Relaxed structures from a DFT study of these cases:
- butanoic acid adsorbed on bare Mo(110)
- the reaction nPrCOOH → C4H7O* + O* + H* (in which further bonds part too; nPrCOOH = butanoic acid) on bare Mo(110)
- the reaction nPrCOOH → C4H7O2* + H* (by C-H scission; nPrCOOH = butanoic acid) on bare Mo(110)

They can include metastable forms and reference structures, such as a clean host or a free molecule. Learned potentials proposed many of the starting structures, and made any amorphous part.

A slab (C4H8Mo64O2), relaxed in r2SCAN+rVV10 with the first 32 atoms held:
78
Lattice="10.8912 0 0 -3.6304 10.2683 0 0 0 27.5" pbc="T T F"
Mo 0.908 1.284 6
Mo 3.63 1.284 6
Mo 6.353 1.284 6
Mo 9.076 1.284 6
Mo 0 3.851 6
Mo 2.723 3.851 6
Mo 5.446 3.851 6
Mo 8.168 3.851 6
Mo -0.908 6.418 6
Mo 1.815 6.418 6
Mo 4.538 6.418 6
Mo 7.261 6.418 6
Mo -1.815 8.985 6
Mo 0.908 8.985 6
Mo 3.63 8.985 6
Mo 6.353 8.985 6
Mo 0 0 8.223
Mo 2.723 0 8.223
Mo 5.446 0 8.223
Mo 8.168 0 8.223
Mo -0.908 2.567 8.223
Mo 1.815 2.567 8.223
Mo 4.538 2.567 8.223
Mo 7.261 2.567 8.223
Mo -1.815 5.134 8.223
Mo 0.908 5.134 8.223
Mo 3.63 5.134 8.223
Mo 6.353 5.134 8.223
Mo -2.723 7.701 8.223
Mo 0 7.701 8.223
Mo 2.723 7.701 8.223
Mo 5.446 7.701 8.223
Mo 2.713 3.828 10.418
Mo 8.168 3.852 10.442
Mo -0.909 6.416 10.446
Mo 0.916 8.978 10.446
Mo 6.358 9.007 10.427
Mo 0.907 1.283 10.457
Mo 3.632 1.284 10.45
Mo 6.353 1.285 10.453
Mo 9.076 1.286 10.456
Mo -0.002 3.855 10.461
Mo 5.439 3.862 10.462
Mo 1.826 6.412 10.473
Mo 4.534 6.429 10.461
Mo 7.25 6.42 10.466
Mo -1.818 8.986 10.455
Mo 3.627 8.985 10.467
Mo 2.716 0.009 12.583
Mo 1.818 2.562 12.579
Mo 4.519 2.575 12.586
Mo 7.236 2.584 12.588
Mo 9.974 2.561 12.584
Mo 0.896 5.127 12.575
Mo 6.415 5.083 12.64
Mo 9.045 5.149 12.594
Mo -2.71 7.709 12.57
Mo 0 7.688 12.585
Mo 5.443 7.749 12.609
Mo 1.828 10.265 12.589
Mo 4.56 10.254 12.589
Mo 7.251 10.267 12.589
Mo 3.613 5.096 12.66
Mo 2.626 7.771 12.695
O 5.128 6.179 14.017
C 3.849 5.908 14.644
O 3.179 7.167 14.79
H 3.707 7.792 15.317
H 4.548 4.258 15.749
C 4.027 5.198 15.956
H 3.033 4.932 16.327
H 5.764 6.311 16.58
C 4.803 6.001 17.004
H 4.254 6.914 17.26
H 5.608 4.287 18.052
C 5.034 5.189 18.271
H 4.086 4.88 18.717
H 5.584 5.764 19.017

A slab (C4H8Mo64O2), relaxed in r2SCAN+rVV10 with the first 32 atoms held:
78
Lattice="10.8912 0 0 -3.6304 10.2683 0 0 0 27.5" pbc="T T F"
Mo 0.908 1.284 6
Mo 3.63 1.284 6
Mo 6.353 1.284 6
Mo 9.076 1.284 6
Mo 0 3.851 6
Mo 2.723 3.851 6
Mo 5.446 3.851 6
Mo 8.168 3.851 6
Mo -0.908 6.418 6
Mo 1.815 6.418 6
Mo 4.538 6.418 6
Mo 7.261 6.418 6
Mo -1.815 8.985 6
Mo 0.908 8.985 6
Mo 3.63 8.985 6
Mo 6.353 8.985 6
Mo 0 0 8.223
Mo 2.723 0 8.223
Mo 5.446 0 8.223
Mo 8.168 0 8.223
Mo -0.908 2.567 8.223
Mo 1.815 2.567 8.223
Mo 4.538 2.567 8.223
Mo 7.261 2.567 8.223
Mo -1.815 5.134 8.223
Mo 0.908 5.134 8.223
Mo 3.63 5.134 8.223
Mo 6.353 5.134 8.223
Mo -2.723 7.701 8.223
Mo 0 7.701 8.223
Mo 2.723 7.701 8.223
Mo 5.446 7.701 8.223
Mo 0.918 1.306 10.418
Mo 6.353 1.282 10.441
Mo -0.917 6.424 10.448
Mo 4.532 6.396 10.43
Mo 0.91 8.986 10.447
Mo 3.633 1.278 10.459
Mo 9.082 1.272 10.463
Mo -0.003 3.848 10.455
Mo 5.445 3.849 10.456
Mo 8.17 3.848 10.453
Mo 2.724 3.851 10.459
Mo 1.817 6.416 10.457
Mo 7.263 6.418 10.467
Mo -1.825 8.99 10.47
Mo 3.641 8.983 10.468
Mo 6.357 8.971 10.46
Mo 0.027 0.033 12.642
Mo 2.733 0.008 12.573
Mo 8.108 0.045 12.634
Mo -0.891 2.558 12.598
Mo 1.818 2.573 12.574
Mo 4.548 2.572 12.585
Mo 7.278 2.552 12.583
Mo 0.915 5.127 12.586
Mo 3.639 5.134 12.59
Mo 6.33 5.148 12.59
Mo 9.061 5.139 12.588
Mo -0.002 7.717 12.586
Mo 2.707 7.691 12.572
Mo 5.449 7.657 12.613
Mo 1.845 10.257 12.592
Mo -2.63 7.636 12.698
O 5.743 9.226 14.038
C 7.024 9.513 14.641
O 7.706 8.256 14.786
H -0.548 1.934 15.253
H 7.183 7.632 15.322
H 8.797 1.145 15.538
C 9.805 1.268 15.948
C 6.887 10.192 15.976
H 0.639 0.045 16.37
H 6.353 9.511 16.66
C 9.736 1.921 17.32
H 9.235 2.888 17.265
H -0.155 2.083 17.729
H 9.183 1.296 18.024

A slab (C4H8Mo64O2), relaxed in r2SCAN+rVV10 with the first 32 atoms held:
78
Lattice="10.8912 0 0 -3.6304 10.2683 0 0 0 27.5" pbc="T T F"
Mo 0.908 1.284 6
Mo 3.63 1.284 6
Mo 6.353 1.284 6
Mo 9.076 1.284 6
Mo 0 3.851 6
Mo 2.723 3.851 6
Mo 5.446 3.851 6
Mo 8.168 3.851 6
Mo -0.908 6.418 6
Mo 1.815 6.418 6
Mo 4.538 6.418 6
Mo 7.261 6.418 6
Mo -1.815 8.985 6
Mo 0.908 8.985 6
Mo 3.63 8.985 6
Mo 6.353 8.985 6
Mo 0 0 8.223
Mo 2.723 0 8.223
Mo 5.446 0 8.223
Mo 8.168 0 8.223
Mo -0.908 2.567 8.223
Mo 1.815 2.567 8.223
Mo 4.538 2.567 8.223
Mo 7.261 2.567 8.223
Mo -1.815 5.134 8.223
Mo 0.908 5.134 8.223
Mo 3.63 5.134 8.223
Mo 6.353 5.134 8.223
Mo -2.723 7.701 8.223
Mo 0 7.701 8.223
Mo 2.723 7.701 8.223
Mo 5.446 7.701 8.223
Mo 0.004 3.838 10.448
Mo 4.545 6.415 10.438
Mo 7.258 6.422 10.442
Mo 0.908 1.281 10.45
Mo 3.627 1.283 10.457
Mo 6.351 1.283 10.459
Mo 9.075 1.284 10.457
Mo 5.446 3.85 10.453
Mo 2.717 3.851 10.452
Mo 8.168 3.852 10.458
Mo -0.899 6.42 10.463
Mo 1.809 6.42 10.456
Mo -1.807 8.981 10.454
Mo 0.901 8.992 10.457
Mo 3.632 8.986 10.457
Mo 6.352 8.987 10.45
Mo 9.033 5.11 12.544
Mo 2.763 7.723 12.541
Mo 0.008 0.003 12.584
Mo 5.446 0.006 12.595
Mo 8.169 0.015 12.592
Mo -0.9 2.564 12.594
Mo 1.804 2.599 12.604
Mo 4.535 2.566 12.591
Mo 7.261 2.553 12.594
Mo 0.966 5.132 12.63
Mo 3.645 5.134 12.591
Mo 6.332 5.138 12.591
Mo -0.053 7.704 12.649
Mo 5.46 7.693 12.587
Mo 8.152 7.698 12.584
Mo -0.899 10.255 12.591
O 0.497 6.365 14.422
H 1.643 4.541 15.166
H -0.558 8.575 15.471
C 0.814 6.179 15.618
H -1.959 6.483 15.66
O 1.432 5.086 15.977
H 8.074 7.895 16.254
C -1.957 7.25 16.442
C -0.666 8.053 16.43
C 0.57 7.194 16.675
H 1.475 7.819 16.69
H -0.693 8.831 17.196
H -2.11 6.751 17.402
H 0.533 6.678 17.636

A slab (C4H8Mo64O2), relaxed in r2SCAN+rVV10 with the first 32 atoms held:
78
Lattice="10.8912 0 0 -3.6304 10.2683 0 0 0 27.5" pbc="T T F"
Mo 0.908 1.284 6
Mo 3.63 1.284 6
Mo 6.353 1.284 6
Mo 9.076 1.284 6
Mo 0 3.851 6
Mo 2.723 3.851 6
Mo 5.446 3.851 6
Mo 8.168 3.851 6
Mo -0.908 6.418 6
Mo 1.815 6.418 6
Mo 4.538 6.418 6
Mo 7.261 6.418 6
Mo -1.815 8.985 6
Mo 0.908 8.985 6
Mo 3.63 8.985 6
Mo 6.353 8.985 6
Mo 0 0 8.223
Mo 2.723 0 8.223
Mo 5.446 0 8.223
Mo 8.168 0 8.223
Mo -0.908 2.567 8.223
Mo 1.815 2.567 8.223
Mo 4.538 2.567 8.223
Mo 7.261 2.567 8.223
Mo -1.815 5.134 8.223
Mo 0.908 5.134 8.223
Mo 3.63 5.134 8.223
Mo 6.353 5.134 8.223
Mo -2.723 7.701 8.223
Mo 0 7.701 8.223
Mo 2.723 7.701 8.223
Mo 5.446 7.701 8.223
Mo 0.889 1.27 10.427
Mo 6.353 1.284 10.443
Mo -0.899 6.413 10.447
Mo 4.556 6.434 10.419
Mo 0.909 8.987 10.445
Mo 3.626 1.291 10.466
Mo 9.074 1.283 10.456
Mo 2.71 3.85 10.459
Mo -0.003 3.854 10.466
Mo 5.432 3.853 10.462
Mo 8.167 3.851 10.452
Mo 1.825 6.41 10.474
Mo 7.26 6.416 10.45
Mo -1.816 8.989 10.455
Mo 3.627 8.985 10.461
Mo 6.353 8.986 10.457
Mo 5.423 0.023 12.595
Mo 8.171 0.01 12.585
Mo 10.887 0.007 12.59
Mo 4.608 2.523 12.638
Mo -0.885 2.551 12.59
Mo 1.768 2.558 12.602
Mo 7.238 2.584 12.588
Mo -1.81 5.124 12.589
Mo 6.339 5.149 12.587
Mo 0.012 7.707 12.586
Mo 2.726 7.715 12.575
Mo 5.45 7.698 12.58
Mo 8.157 7.705 12.584
Mo -0.909 10.254 12.572
Mo 0.81 5.205 12.694
Mo 3.66 5.159 12.664
O 3.148 3.389 14
C 2.973 4.672 14.653
O 1.566 4.884 14.792
H 1.148 4.188 15.327
H 4.737 4.441 15.773
C 3.704 4.746 15.965
H 2.385 2.126 16.057
H 3.737 5.801 16.253
H 4.068 2.045 16.546
C 3.082 2.406 16.851
C 3.107 3.911 17.105
H 2.1 4.274 17.343
H 2.787 1.867 17.752
H 3.703 4.117 17.999

A slab (C4H8Mo64O2), relaxed in r2SCAN+rVV10 with the first 32 atoms held:
78
Lattice="10.8912 0 0 -3.6304 10.2683 0 0 0 27.5" pbc="T T F"
Mo 0.908 1.284 6
Mo 3.63 1.284 6
Mo 6.353 1.284 6
Mo 9.076 1.284 6
Mo 0 3.851 6
Mo 2.723 3.851 6
Mo 5.446 3.851 6
Mo 8.168 3.851 6
Mo -0.908 6.418 6
Mo 1.815 6.418 6
Mo 4.538 6.418 6
Mo 7.261 6.418 6
Mo -1.815 8.985 6
Mo 0.908 8.985 6
Mo 3.63 8.985 6
Mo 6.353 8.985 6
Mo 0 0 8.223
Mo 2.723 0 8.223
Mo 5.446 0 8.223
Mo 8.168 0 8.223
Mo -0.908 2.567 8.223
Mo 1.815 2.567 8.223
Mo 4.538 2.567 8.223
Mo 7.261 2.567 8.223
Mo -1.815 5.134 8.223
Mo 0.908 5.134 8.223
Mo 3.63 5.134 8.223
Mo 6.353 5.134 8.223
Mo -2.723 7.701 8.223
Mo 0 7.701 8.223
Mo 2.723 7.701 8.223
Mo 5.446 7.701 8.223
Mo 6.347 1.287 10.44
Mo 5.45 3.848 10.441
Mo 7.259 6.423 10.449
Mo 0.908 1.285 10.455
Mo 3.628 1.284 10.451
Mo 9.075 1.285 10.458
Mo 2.723 3.85 10.457
Mo 0 3.852 10.459
Mo 8.169 3.851 10.452
Mo -0.908 6.42 10.455
Mo 1.806 6.42 10.455
Mo 4.532 6.421 10.457
Mo -1.814 8.983 10.453
Mo 0.912 8.978 10.453
Mo 3.63 8.976 10.464
Mo 6.365 8.982 10.452
Mo 8.171 0.057 12.539
Mo 3.622 5.093 12.547
Mo 5.44 0.019 12.584
Mo -0.893 2.57 12.593
Mo 1.8 2.56 12.59
Mo 4.549 2.552 12.588
Mo 7.248 2.583 12.591
Mo 0.9 5.133 12.591
Mo 6.356 5.124 12.588
Mo 9.072 5.14 12.588
Mo 5.473 7.646 12.631
Mo 0.019 7.699 12.59
Mo 8.135 7.705 12.603
Mo 2.703 7.751 12.648
Mo -3.625 10.264 12.598
Mo -0.908 10.259 12.589
O 4.17 7.803 14.408
H 6.253 8.341 15.147
H 1.795 7.227 15.51
C 4.442 8.058 15.603
H 3.589 5.469 15.694
O 5.672 8.314 15.96
H 2.069 4.902 16.367
C 2.864 5.637 16.499
C 2.311 7.053 16.463
H 2.953 9.122 16.578
C 3.392 8.116 16.65
H 1.561 7.193 17.244
H 3.368 5.428 17.446
H 3.877 8.045 17.625

A slab (C4H8Mo64O2), relaxed in r2SCAN+rVV10 with the first 32 atoms held:
78
Lattice="10.8912 0 0 -3.6304 10.2683 0 0 0 27.5" pbc="T T F"
Mo 0.908 1.284 6
Mo 3.63 1.284 6
Mo 6.353 1.284 6
Mo 9.076 1.284 6
Mo 0 3.851 6
Mo 2.723 3.851 6
Mo 5.446 3.851 6
Mo 8.168 3.851 6
Mo -0.908 6.418 6
Mo 1.815 6.418 6
Mo 4.538 6.418 6
Mo 7.261 6.418 6
Mo -1.815 8.985 6
Mo 0.908 8.985 6
Mo 3.63 8.985 6
Mo 6.353 8.985 6
Mo 0 0 8.223
Mo 2.723 0 8.223
Mo 5.446 0 8.223
Mo 8.168 0 8.223
Mo -0.908 2.567 8.223
Mo 1.815 2.567 8.223
Mo 4.538 2.567 8.223
Mo 7.261 2.567 8.223
Mo -1.815 5.134 8.223
Mo 0.908 5.134 8.223
Mo 3.63 5.134 8.223
Mo 6.353 5.134 8.223
Mo -2.723 7.701 8.223
Mo 0 7.701 8.223
Mo 2.723 7.701 8.223
Mo 5.446 7.701 8.223
Mo 0.914 1.305 10.428
Mo 6.362 1.278 10.446
Mo -0.908 6.418 10.442
Mo 4.528 6.396 10.42
Mo 0.904 8.982 10.448
Mo 3.627 1.284 10.457
Mo 9.074 1.283 10.466
Mo 0.001 3.852 10.456
Mo 2.722 3.85 10.458
Mo 5.447 3.852 10.452
Mo 8.168 3.854 10.454
Mo 1.813 6.422 10.459
Mo 7.253 6.429 10.464
Mo -1.827 8.986 10.467
Mo 3.64 8.978 10.471
Mo 6.349 8.996 10.463
Mo -0.002 0.045 12.614
Mo 2.737 0.011 12.573
Mo -0.884 2.55 12.589
Mo 1.804 2.565 12.591
Mo 4.532 2.572 12.584
Mo 7.274 2.563 12.588
Mo 0.899 5.129 12.584
Mo 3.629 5.129 12.577
Mo 6.333 5.143 12.592
Mo 9.057 5.146 12.581
Mo -2.663 7.658 12.633
Mo -0.027 7.715 12.59
Mo 2.713 7.693 12.574
Mo 1.815 10.254 12.587
Mo 8.073 0.066 12.691
Mo 5.424 7.667 12.66
O 6.952 8.752 14.044
C 5.675 8.478 14.655
O 4.995 9.743 14.774
H 6.258 5.898 15.215
H 9.159 0.113 15.282
H -2.419 7.175 15.384
C 5.77 7.836 16.014
C 6.517 6.505 16.098
C 8.027 6.632 16.225
H 8.501 5.649 16.258
H 4.735 7.705 16.339
H 6.234 8.557 16.708
H 6.132 5.949 16.956
H 8.298 7.172 17.136

A slab (C4H8Mo64O2), relaxed in r2SCAN+rVV10 with the first 32 atoms held:
78
Lattice="10.8912 0 0 -3.6304 10.2683 0 0 0 27.5" pbc="T T F"
Mo 0.908 1.284 6
Mo 3.63 1.284 6
Mo 6.353 1.284 6
Mo 9.076 1.284 6
Mo 0 3.851 6
Mo 2.723 3.851 6
Mo 5.446 3.851 6
Mo 8.168 3.851 6
Mo -0.908 6.418 6
Mo 1.815 6.418 6
Mo 4.538 6.418 6
Mo 7.261 6.418 6
Mo -1.815 8.985 6
Mo 0.908 8.985 6
Mo 3.63 8.985 6
Mo 6.353 8.985 6
Mo 0 0 8.223
Mo 2.723 0 8.223
Mo 5.446 0 8.223
Mo 8.168 0 8.223
Mo -0.908 2.567 8.223
Mo 1.815 2.567 8.223
Mo 4.538 2.567 8.223
Mo 7.261 2.567 8.223
Mo -1.815 5.134 8.223
Mo 0.908 5.134 8.223
Mo 3.63 5.134 8.223
Mo 6.353 5.134 8.223
Mo -2.723 7.701 8.223
Mo 0 7.701 8.223
Mo 2.723 7.701 8.223
Mo 5.446 7.701 8.223
Mo 3.638 1.301 10.439
Mo 6.337 1.292 10.434
Mo 0.005 3.843 10.448
Mo 1.828 6.409 10.434
Mo 4.542 6.404 10.443
Mo 0.919 1.277 10.453
Mo 9.08 1.279 10.456
Mo 2.72 3.85 10.463
Mo 5.438 3.849 10.458
Mo 8.17 3.848 10.453
Mo -0.909 6.417 10.465
Mo 7.249 6.404 10.451
Mo -1.811 9.001 10.468
Mo 0.898 8.995 10.456
Mo 3.637 8.977 10.453
Mo 6.361 8.974 10.485
Mo 2.67 0.023 12.645
Mo 5.463 0.009 12.57
Mo 8.074 0.065 12.605
Mo 1.813 2.544 12.593
Mo -0.901 2.568 12.569
Mo 4.54 2.562 12.574
Mo 7.274 2.572 12.576
Mo -1.785 5.087 12.606
Mo 0.906 5.142 12.585
Mo 3.651 5.163 12.584
Mo 6.347 5.196 12.599
Mo 0.085 7.637 12.605
Mo 2.691 7.709 12.566
Mo -2.691 7.62 12.678
Mo 5.464 7.732 12.659
Mo 7.26 10.227 12.733
H 7.851 5.976 13.773
O 5.712 9.387 13.82
O -1.113 8.634 14.043
C -2.366 9.26 14.22
H 1.336 1.87 15.195
C -2.675 9.394 15.687
H 7.163 9.657 15.806
H 2.881 0.037 16.061
H -2.534 8.399 16.129
C 1.38 1.583 16.255
C 1.849 0.146 16.415
H 0.375 1.719 16.662
H 2.052 2.283 16.753
H -1.767 10.157 17.477

A slab (C4H8Mo64O2), relaxed in r2SCAN+rVV10 with the first 32 atoms held:
78
Lattice="10.8912 0 0 -3.6304 10.2683 0 0 0 27.5" pbc="T T F"
Mo 0.908 1.284 6
Mo 3.63 1.284 6
Mo 6.353 1.284 6
Mo 9.076 1.284 6
Mo 0 3.851 6
Mo 2.723 3.851 6
Mo 5.446 3.851 6
Mo 8.168 3.851 6
Mo -0.908 6.418 6
Mo 1.815 6.418 6
Mo 4.538 6.418 6
Mo 7.261 6.418 6
Mo -1.815 8.985 6
Mo 0.908 8.985 6
Mo 3.63 8.985 6
Mo 6.353 8.985 6
Mo 0 0 8.223
Mo 2.723 0 8.223
Mo 5.446 0 8.223
Mo 8.168 0 8.223
Mo -0.908 2.567 8.223
Mo 1.815 2.567 8.223
Mo 4.538 2.567 8.223
Mo 7.261 2.567 8.223
Mo -1.815 5.134 8.223
Mo 0.908 5.134 8.223
Mo 3.63 5.134 8.223
Mo 6.353 5.134 8.223
Mo -2.723 7.701 8.223
Mo 0 7.701 8.223
Mo 2.723 7.701 8.223
Mo 5.446 7.701 8.223
Mo 2.701 3.817 10.421
Mo -0.009 3.855 10.446
Mo -0.907 6.415 10.441
Mo 6.369 9.011 10.431
Mo 0.908 1.284 10.468
Mo 3.639 1.279 10.461
Mo 6.355 1.288 10.453
Mo 9.073 1.287 10.453
Mo 5.44 3.861 10.473
Mo 8.151 3.859 10.452
Mo 1.826 6.413 10.453
Mo 4.539 6.44 10.455
Mo 7.251 6.418 10.465
Mo -1.807 8.976 10.451
Mo 0.929 8.971 10.456
Mo 3.631 8.982 10.463
Mo 10.877 0.011 12.586
Mo 1.782 2.546 12.581
Mo 4.578 2.538 12.614
Mo 7.233 2.593 12.596
Mo 9.965 2.565 12.578
Mo 0.879 5.131 12.572
Mo 3.543 5.087 12.593
Mo 9.053 5.158 12.583
Mo -2.671 7.732 12.564
Mo 0.038 7.694 12.583
Mo 5.479 7.736 12.576
Mo -0.886 10.254 12.611
Mo 1.866 10.251 12.587
Mo 4.564 10.261 12.586
Mo 6.393 5.158 12.668
Mo 2.695 7.718 12.72
H 3.096 1.621 13.664
O 5.469 6.412 14.31
C 4.148 6.17 14.508
C 3.664 4.908 14.921
O 3.386 7.322 14.885
H 1.524 2.949 15.021
H 4.007 8.04 15.096
H 4.447 4.202 15.194
H 1.598 5.426 15.268
C 2.391 4.818 15.73
C 1.897 3.401 15.955
H 2.687 2.751 16.337
H 1.06 3.383 16.655
H 2.573 5.289 16.707

A slab (C4H8Mo64O2), relaxed in r2SCAN+rVV10 with the first 32 atoms held:
78
Lattice="10.8912 0 0 -3.6304 10.2683 0 0 0 27.5" pbc="T T F"
Mo 0.908 1.284 6
Mo 3.63 1.284 6
Mo 6.353 1.284 6
Mo 9.076 1.284 6
Mo 0 3.851 6
Mo 2.723 3.851 6
Mo 5.446 3.851 6
Mo 8.168 3.851 6
Mo -0.908 6.418 6
Mo 1.815 6.418 6
Mo 4.538 6.418 6
Mo 7.261 6.418 6
Mo -1.815 8.985 6
Mo 0.908 8.985 6
Mo 3.63 8.985 6
Mo 6.353 8.985 6
Mo 0 0 8.223
Mo 2.723 0 8.223
Mo 5.446 0 8.223
Mo 8.168 0 8.223
Mo -0.908 2.567 8.223
Mo 1.815 2.567 8.223
Mo 4.538 2.567 8.223
Mo 7.261 2.567 8.223
Mo -1.815 5.134 8.223
Mo 0.908 5.134 8.223
Mo 3.63 5.134 8.223
Mo 6.353 5.134 8.223
Mo -2.723 7.701 8.223
Mo 0 7.701 8.223
Mo 2.723 7.701 8.223
Mo 5.446 7.701 8.223
Mo 0.918 1.304 10.421
Mo 6.356 1.282 10.442
Mo -0.001 3.85 10.449
Mo -0.915 6.423 10.446
Mo 4.531 6.396 10.428
Mo 0.908 8.989 10.449
Mo 3.633 1.279 10.462
Mo 9.082 1.271 10.462
Mo 5.444 3.846 10.458
Mo 8.168 3.85 10.452
Mo 2.723 3.851 10.459
Mo 1.818 6.418 10.454
Mo 7.264 6.417 10.467
Mo -1.825 8.992 10.474
Mo 3.642 8.982 10.466
Mo 6.357 8.974 10.463
Mo 2.73 0.006 12.591
Mo 8.109 0.05 12.642
Mo 7.286 2.549 12.589
Mo -0.889 2.558 12.584
Mo 1.806 2.574 12.573
Mo 4.55 2.572 12.581
Mo 0.91 5.128 12.583
Mo 3.637 5.133 12.591
Mo 6.328 5.148 12.588
Mo 9.062 5.132 12.589
Mo 0.002 7.71 12.584
Mo 2.709 7.693 12.573
Mo 5.443 7.654 12.611
Mo 1.851 10.255 12.59
Mo 0.013 0.025 12.652
Mo -2.63 7.626 12.686
O 5.769 9.229 14.033
C 7.057 9.463 14.641
O 7.696 8.186 14.78
H -1.193 10.266 15.149
H 7.138 7.558 15.273
H 1.826 1.608 15.577
H 10.133 0.878 15.789
C 2.115 0.636 15.987
C 6.919 10.152 15.973
H 2.991 0.781 16.622
H 6.178 9.602 16.574
C -2.658 10.251 16.75
H -2.351 9.25 17.067
H 0.775 0.548 17.665
